Relaxed structures from a DFT study of the asymmetric 105° grain boundary (-1 -7 0)/(0 0 1) in C49 ZrSi2

They can include metastable forms and reference structures, such as a clean host or a free molecule. Learned potentials proposed many of the starting structures, and made any amorphous part.

A form of the boundary (144 Si and 72 Zr atoms), relaxed in r2SCAN:
216
Lattice="7.3544 0 -0.0009 0 14.8801 0.0014 -0.0008 -2.283 33.3368" pbc="T T T"
Zr 2.758 9.817 0.514
Zr 6.435 9.817 0.514
Si 0.919 14.074 0.5
Si 4.597 14.074 0.5
Si 0.92 7.818 0.662
Si 4.597 7.818 0.662
Si 2.757 3.875 1.089
Si 6.434 3.875 1.089
Zr 0.919 1.873 1.338
Zr 4.596 1.873 1.338
Si 2.758 12.484 1.446
Si 6.435 12.484 1.446
Zr 2.758 6.642 2.264
Zr 6.435 6.642 2.264
Si 0.919 4.647 2.415
Si 4.596 4.647 2.415
Si 0.919 10.883 2.398
Si 4.596 10.883 2.398
Si 2.757 0.641 2.933
Si 6.434 0.641 2.933
Si 2.757 9.293 3.295
Si 6.434 9.293 3.295
Zr 0.919 13.532 3.301
Zr 4.596 13.532 3.301
Zr 2.756 3.432 3.992
Zr 6.434 3.432 3.992
Si 0.919 7.697 4.166
Si 4.596 7.697 4.166
Si 0.918 1.44 4.26
Si 4.595 1.44 4.26
Si 2.756 6.091 5.015
Si 6.433 6.091 5.015
Si 2.757 12.36 5.048
Si 6.434 12.36 5.047
Zr 0.918 10.354 5.203
Zr 4.596 10.354 5.203
Zr 2.755 0.234 5.84
Zr 6.432 0.234 5.839
Si 0.918 4.508 5.848
Si 4.595 4.508 5.848
Si 0.918 13.124 6.425
Si 4.595 13.124 6.425
Si 2.756 2.951 6.727
Si 6.433 2.951 6.727
Si 2.756 9.11 6.783
Si 6.434 9.111 6.785
Zr 0.918 7.123 6.902
Zr 4.595 7.123 6.902
Si 0.917 1.367 7.667
Si 4.594 1.367 7.667
Zr 2.757 11.86 8.122
Zr 6.434 11.86 8.122
Si 0.919 9.691 8.153
Si 4.594 9.691 8.153
Si 2.755 -0.046 8.497
Si 6.432 -0.046 8.497
Zr 0.917 4.01 8.56
Zr 4.595 4.01 8.56
Si 2.757 6.011 8.621
Si 6.434 6.011 8.621
Zr 2.755 8.494 10.008
Zr 6.433 8.495 10.008
Si 0.916 11.033 10.102
Si 4.593 11.033 10.102
Si 0.917 6.285 10.232
Si 4.595 6.285 10.232
Si 2.756 3.149 10.284
Si 6.433 3.149 10.284
Zr 0.917 1.016 10.384
Zr 4.594 1.016 10.384
Si 2.754 13.726 10.469
Si 6.431 13.726 10.469
Si 0.917 9.297 11.905
Si 4.595 9.297 11.905
Zr 0.917 4.141 12.125
Zr 4.594 4.141 12.125
Si 2.756 6.308 12.086
Si 6.434 6.308 12.086
Zr 2.755 11.567 12.054
Zr 6.432 11.567 12.054
Si 0.916 13.74 12.118
Si 4.593 13.74 12.118
Si 2.756 1.829 12.185
Si 6.433 1.829 12.185
Zr 2.755 8.456 13.82
Zr 6.432 8.456 13.82
Si 0.917 6.31 13.896
Si 4.594 6.31 13.896
Si 0.916 10.75 13.858
Si 4.593 10.75 13.858
Zr 0.916 1.004 13.981
Zr 4.594 1.004 13.981
Si 2.755 3.384 13.979
Si 6.433 3.384 13.979
Si 2.755 13.738 13.962
Si 6.432 13.738 13.962
Si 2.756 6.305 15.741
Si 6.433 6.305 15.741
Si 0.916 9.224 15.686
Si 4.593 9.224 15.686
Zr 2.756 11.58 15.718
Zr 6.433 11.58 15.718
Si 2.756 1.845 15.804
Si 6.433 1.845 15.804
Zr 0.917 4.169 15.798
Zr 4.594 4.169 15.798
Si 0.917 13.725 15.763
Si 4.594 13.725 15.763
Zr 2.755 8.431 17.539
Zr 6.432 8.431 17.539
Si 0.917 10.755 17.533
Si 4.594 10.755 17.533
Si 2.755 -1.125 17.574
Si 6.432 -1.125 17.574
Zr 0.917 1.02 17.619
Zr 4.594 1.02 17.619
Si 0.917 6.295 17.596
Si 4.594 6.295 17.596
Si 2.756 3.376 17.651
Si 6.433 3.376 17.651
Si 0.917 -1.137 19.375
Si 4.595 -1.137 19.375
Si 2.755 6.291 19.441
Si 6.433 6.291 19.441
Si 0.917 9.216 19.358
Si 4.594 9.217 19.358
Zr 2.756 11.596 19.356
Zr 6.433 11.596 19.356
Si 2.756 1.85 19.479
Si 6.433 1.85 19.479
Zr 0.917 4.145 19.517
Zr 4.595 4.145 19.517
Si 2.756 -1.14 21.219
Si 6.434 -1.14 21.219
Zr 2.755 8.459 21.212
Zr 6.433 8.459 21.212
Si 0.917 10.771 21.152
Si 4.594 10.771 21.152
Zr 0.917 1.033 21.283
Zr 4.594 1.033 21.283
Si 0.916 6.293 21.251
Si 4.593 6.293 21.251
Si 2.755 3.303 21.432
Si 6.432 3.303 21.432
Si 0.919 -1.125 22.868
Si 4.596 -1.125 22.868
Zr 2.755 11.584 22.953
Zr 6.433 11.584 22.953
Si 2.755 6.315 23.105
Si 6.432 6.315 23.105
Si 0.917 9.452 23.053
Si 4.594 9.452 23.053
Si 2.756 1.567 23.235
Si 6.433 1.567 23.235
Zr 0.917 4.105 23.329
Zr 4.594 4.106 23.329
Si 0.916 6.589 24.716
Si 4.593 6.589 24.716
Zr 2.755 8.59 24.777
Zr 6.432 8.59 24.777
Si 0.917 12.646 24.84
Si 4.595 12.646 24.84
Zr 0.916 0.74 25.215
Zr 4.593 0.74 25.215
Si 2.755 2.91 25.184
Si 6.431 2.91 25.184
Si 2.756 11.233 25.67
Si 6.433 11.233 25.67
Zr 2.754 5.477 26.435
Zr 6.432 5.477 26.435
Si 0.916 3.489 26.552
Si 4.593 3.49 26.554
Si 0.917 9.65 26.61
Si 4.594 9.65 26.61
Si 2.754 -0.523 26.912
Si 6.432 -0.523 26.912
Si 2.754 8.093 27.489
Si 6.431 8.093 27.489
Zr 0.917 12.367 27.498
Zr 4.594 12.367 27.497
Zr 2.754 2.247 28.134
Zr 6.431 2.247 28.134
Si 0.916 0.24 28.29
Si 4.593 0.241 28.289
Si 0.916 6.509 28.322
Si 4.593 6.509 28.322
Si 2.755 11.16 29.077
Si 6.432 11.16 29.077
Si 2.754 4.904 29.171
Si 6.431 4.904 29.171
Zr 0.916 9.169 29.345
Zr 4.593 9.169 29.345
Zr 2.754 -0.932 30.036
Zr 6.431 -0.932 30.036
Si 0.915 3.307 30.042
Si 4.592 3.307 30.042
Si 0.915 11.959 30.404
Si 4.593 11.959 30.404
Si 2.753 1.717 30.939
Si 6.431 1.717 30.939
Si 2.753 7.953 30.922
Si 6.431 7.953 30.922
Zr 0.915 5.958 31.073
Zr 4.592 5.958 31.073
Si 0.914 0.117 31.891
Si 4.591 0.117 31.891
Zr 2.753 10.728 31.999
Zr 6.43 10.728 31.999
Si 0.915 8.725 32.248
Si 4.592 8.725 32.248
Si 2.753 4.782 32.675
Si 6.43 4.782 32.675
Si 2.753 -1.474 32.837
Si 6.43 -1.474 32.837
Zr 0.915 2.784 32.823
Zr 4.592 2.784 32.823
